Relaxed point defects in MgHgSi2As4 (I-4)

Each is one defect in a periodic cell, named by the atoms that it adds and removes. Nearby atoms may have rearranged, and its site needn't be the most stable one. Unless it was free, the lattice is the bulk crystal's, which may come from another functional.

One interstitial Co atom (As24CoHg6Mg6Si12, charge +2, atomic moments summing to 2.7 μB), loosely relaxed in HSE06:
49
Lattice="-8.8508 2.9503 -5.4391 -2.9503 8.8508 5.4391 2.9503 8.8508 -5.4391" pbc="T T T"
Mg -5.879 11.766 -10.843
Hg -5.874 8.844 -8.2
Hg -5.917 14.752 -8.137
As -7.419 7.2 -6.8
As -4.41 10.548 -6.808
As -7.395 13.031 -6.763
Si -5.993 5.903 -5.47
Mg -2.934 8.919 -5.5
Si -5.886 11.788 -5.457
Mg -8.815 8.824 -5.355
Si -0.004 11.774 -5.389
Mg -8.834 14.72 -5.433
Mg -2.956 14.75 -5.406
Co -2.91 5.942 -5.096
As -4.688 7.374 -4.158
As -7.172 4.404 -4.097
As 1.259 7.38 -4.104
As -7.074 10.275 -4.083
As -1.25 10.266 -4.085
As -4.641 13.269 -4.115
As -7.139 16.189 -4.132
Hg -8.887 11.671 -2.787
Si -5.891 14.737 -2.783
Si -5.913 2.949 -2.747
Si 0.014 8.825 -2.723
Si -5.836 8.854 -2.665
Hg -2.923 11.815 -2.738
Si 0.022 14.738 -2.702
Hg -2.908 5.856 -2.333
As -1.433 1.689 -1.25
As -4.49 4.14 -1.261
As -7.315 7.573 -1.341
As -10.338 10.078 -1.293
As -4.362 10.095 -1.318
As -7.356 13.547 -1.329
As -1.402 13.458 -1.342
As -4.402 15.948 -1.347
As -1.38 7.616 -1.236
Mg -5.924 11.709 -0.068
Si -8.823 8.813 -0.02
Si -2.86 14.709 -0.021
Si -2.934 8.841 0.063
As -1.705 4.438 1.347
As -7.622 10.342 1.32
As -4.156 13.194 1.259
As -4.201 7.329 1.366
As -1.684 10.362 1.379
Hg -5.804 9.003 2.621
Si -2.965 11.771 2.78

One interstitial Co atom (As24CoHg6Mg6Si12, charge +1, atomic moments summing to 1.9 μB), loosely relaxed in HSE06:
49
Lattice="-8.8508 2.9503 -5.4391 -2.9503 8.8508 5.4391 2.9503 8.8508 -5.4391" pbc="T T T"
Hg -5.877 8.917 -8.182
As -7.347 7.209 -6.791
As -4.386 10.575 -6.77
As -7.375 13.077 -6.776
Si -5.885 5.931 -5.472
Si -5.901 11.809 -5.453
Si -5.919 17.62 -5.484
Mg -8.835 20.583 -5.454
Mg -8.813 8.866 -5.444
Mg -2.93 8.881 -5.445
Si 0.052 11.788 -5.392
Mg -8.842 14.747 -5.445
Mg -3.018 14.779 -5.391
As -7.199 4.459 -4.179
As -4.641 7.42 -4.129
As 1.237 7.41 -4.119
As -7.133 10.315 -4.105
As -1.231 10.312 -4.091
As -4.66 13.287 -4.093
As -7.158 16.193 -4.097
Si -5.996 3.023 -2.766
Hg -2.898 5.985 -2.752
Hg -2.91 17.518 -2.829
Hg -8.864 5.923 -2.746
Si -5.88 8.864 -2.739
Si 0.025 8.87 -2.718
Hg -8.823 11.822 -2.721
Hg -2.938 11.818 -2.711
Si -5.902 14.748 -2.727
Co -3.515 2.374 -2.359
As -7.328 7.59 -1.364
As -10.31 10.092 -1.351
As -1.368 1.723 -1.312
As -4.451 4.292 -1.323
As -1.407 7.619 -1.32
As -4.427 10.105 -1.34
As -7.34 13.508 -1.329
As -1.437 13.502 -1.332
As -4.453 16.005 -1.326
Mg -5.857 11.825 -0.053
Si -2.917 8.879 -0.026
Si -2.939 14.749 -0.015
As -7.715 10.437 1.193
As -1.69 4.492 1.32
As -4.135 7.31 1.256
As -1.683 10.358 1.334
As -4.187 13.256 1.338
Si -2.938 5.899 2.724
Si -2.888 11.841 2.713

One interstitial Co atom (As24CoHg6Mg6Si12, atomic moments summing to 1.1 μB), loosely relaxed in HSE06:
49
Lattice="-8.8508 2.9503 -5.4391 -2.9503 8.8508 5.4391 2.9503 8.8508 -5.4391" pbc="T T T"
Hg -5.802 8.848 -8.063
As -7.368 13.081 -6.768
As -7.392 7.083 -6.698
As -4.353 10.569 -6.735
Mg -8.816 8.864 -5.459
Si -5.898 17.665 -5.452
Si -5.815 5.873 -5.447
Mg -2.917 8.839 -5.42
Si -5.89 11.81 -5.446
Mg -8.803 20.608 -5.418
As -7.109 4.394 -4.123
As -4.597 7.363 -4.098
As 1.243 7.395 -4.089
As -7.114 10.29 -4.114
As -1.222 10.309 -4.113
As -4.627 13.313 -4.135
As -7.15 16.178 -4.111
Co 0.392 5.214 -3.295
Hg -8.819 5.913 -2.753
Hg -2.786 5.857 -2.795
Si -5.869 8.815 -2.751
Hg -8.866 11.778 -2.763
Hg -2.93 11.827 -2.756
Si -5.865 2.95 -2.734
Si 0.03 8.882 -2.719
Si -5.864 14.756 -2.738
As -4.378 4.203 -1.375
As -4.402 10.075 -1.389
As -7.335 13.489 -1.394
As -1.417 13.497 -1.377
As -1.401 1.686 -1.301
As -7.323 7.586 -1.341
As -1.417 7.604 -1.349
As -10.329 10.076 -1.347
As -4.418 16.005 -1.328
Mg -6.059 11.62 -0.169
Si -2.928 2.936 -0.022
Mg -5.853 5.879 -0.041
Si -2.942 8.833 -0.018
Mg -0.011 11.798 -0.005
Si -2.946 14.687 -0.048
As -4.337 13.072 1.095
As -1.668 4.446 1.29
As -4.189 7.342 1.317
As -1.701 10.337 1.316
As -7.614 10.285 1.357
Si -2.923 5.886 2.672
Si -2.954 11.804 2.686
Hg -5.844 8.855 2.768

One interstitial Co atom (As24CoHg6Mg6Si12, charge -1), relaxed in HSE06:
49
Lattice="-8.8508 2.9503 -5.4391 -2.9503 8.8508 5.4391 2.9503 8.8508 -5.4391" pbc="T T T"
Mg -5.891 11.754 -10.834
Hg -5.869 8.767 -8.067
As -4.382 10.541 -6.764
As -7.437 7.059 -6.673
As -7.382 13.107 -6.748
Si -5.809 5.909 -5.463
Si -5.887 11.81 -5.458
Si -5.893 17.666 -5.451
Mg -2.908 8.837 -5.443
As -7.093 4.393 -4.145
As -4.583 7.374 -4.088
As -7.121 10.287 -4.134
As -1.209 10.305 -4.127
As -4.616 13.301 -4.136
As -7.113 16.174 -4.086
As 1.244 7.374 -4.034
Co 0.377 5.208 -3.311
Hg -2.786 5.847 -2.783
Hg -8.823 5.896 -2.778
Si -5.868 8.825 -2.759
Hg -8.868 11.763 -2.766
Hg -2.906 11.82 -2.756
Si -5.88 2.937 -2.735
Si 0.032 8.888 -2.709
Si -5.832 14.747 -2.72
Hg -2.896 17.702 -2.619
As -4.396 4.189 -1.369
As -7.327 7.587 -1.357
As -1.446 7.631 -1.355
As -4.421 10.1 -1.383
As -7.343 13.494 -1.404
As -1.397 13.499 -1.393
As -1.366 1.714 -1.332
As -10.341 10.077 -1.336
As -4.38 15.966 -1.283
Mg 0.026 5.935 -0.09
Mg -6.055 11.659 -0.136
Si -2.914 2.93 -0.042
Mg -5.854 5.885 -0.042
Si -2.954 8.852 -0.016
Mg -0.025 11.836 0.04
Si -2.901 14.638 0.017
As -4.357 13.087 1.108
As -1.654 4.458 1.258
As -4.193 7.35 1.318
As -1.696 10.326 1.316
As -7.608 10.28 1.361
Si -2.932 11.859 2.62
Si -2.915 5.883 2.651

One interstitial Co atom (As24CoHg6Mg6Si12, charge +3, atomic moments summing to 3.2 μB), loosely relaxed in HSE06:
49
Lattice="-8.8508 2.9503 -5.4391 -2.9503 8.8508 5.4391 2.9503 8.8508 -5.4391" pbc="T T T"
Mg -5.876 11.791 -10.841
Hg -5.867 8.852 -8.172
Hg -5.935 14.766 -8.144
As -7.443 7.205 -6.839
As -4.414 10.595 -6.822
As -7.388 13.056 -6.748
Si -6.003 5.916 -5.499
Mg -2.957 8.927 -5.493
Mg -8.833 8.83 -5.392
Si -5.893 11.811 -5.436
Si -0.001 11.802 -5.402
Mg -8.845 14.726 -5.411
Mg -2.958 14.75 -5.418
Co -2.94 5.899 -5.162
As -4.699 7.391 -4.189
As -7.179 4.437 -4.103
As 1.229 7.422 -4.093
As -7.09 10.269 -4.106
As -1.232 10.281 -4.071
As -4.639 13.291 -4.094
As -7.133 16.216 -4.124
Si -5.906 2.979 -2.771
Hg -8.915 11.647 -2.829
Si -5.895 14.759 -2.779
Si -5.87 8.837 -2.689
Si 0.004 8.845 -2.668
Hg -2.949 11.819 -2.703
Hg -2.957 5.895 -2.412
As -4.384 10.073 -1.354
As -7.385 13.55 -1.369
As -4.413 15.984 -1.352
As -1.455 1.691 -1.262
As -4.488 4.158 -1.282
As -7.333 7.568 -1.347
As -1.417 7.609 -1.255
As -10.357 10.088 -1.295
As -1.388 13.485 -1.349
Mg -5.925 11.723 -0.108
Si -8.827 8.826 -0.042
Si -2.952 8.837 0.046
Si -2.881 14.729 -0.024
As -4.172 13.206 1.248
As -1.705 4.454 1.345
As -7.63 10.364 1.292
As -4.225 7.341 1.354
As -1.708 10.359 1.359
Hg -5.812 9.035 2.578
Si -2.931 5.913 2.71
Si -2.99 11.764 2.754

One interstitial Co atom (As24CoHg6Mg6Si12, charge +4, atomic moments summing to 1.5 μB), relaxed in HSE06:
49
Lattice="-8.8508 2.9503 -5.4391 -2.9503 8.8508 5.4391 2.9503 8.8508 -5.4391" pbc="T T T"
Mg -5.877 11.776 -10.845
Hg -5.847 8.84 -8.198
As -4.44 10.606 -6.87
As -7.454 7.251 -6.839
As -7.386 13.056 -6.778
Si -6.017 5.964 -5.511
Mg -2.976 8.949 -5.535
Si -5.898 11.814 -5.468
Si -0.014 11.783 -5.395
Mg -8.846 14.714 -5.445
Mg -8.816 8.83 -5.321
Co -2.907 5.983 -5.032
As -4.703 7.401 -4.172
As -4.616 13.274 -4.154
As -7.152 16.218 -4.181
As -7.172 4.442 -4.146
As 1.197 7.417 -4.113
As -1.246 10.248 -4.092
As -7.048 10.295 -4.067
Hg -8.958 11.616 -2.877
Si -5.887 14.752 -2.892
Si -5.909 2.992 -2.791
Hg -8.883 5.911 -2.741
Si -0.011 8.832 -2.655
Hg -2.973 11.809 -2.705
Si 0.004 14.741 -2.717
Si -5.849 8.842 -2.643
Hg -2.904 5.848 -2.287
As -7.341 7.562 -1.364
As -1.397 13.446 -1.358
As -4.508 4.136 -1.266
As -10.366 10.088 -1.308
As -4.363 10.075 -1.316
As -7.273 13.659 -1.306
As -4.472 15.921 -1.344
As -1.452 1.686 -1.25
As -1.395 7.607 -1.201
Si -8.831 8.825 -0.068
Mg -5.942 11.704 -0.101
Mg -5.903 5.92 -0.004
Si -2.879 14.684 -0.039
Si -2.937 8.842 0.088
As -1.726 4.444 1.341
As -7.648 10.35 1.292
As -4.188 13.197 1.259
As -4.222 7.332 1.368
As -1.702 10.395 1.383
Hg -5.787 9.064 2.553
Si -2.99 11.784 2.79
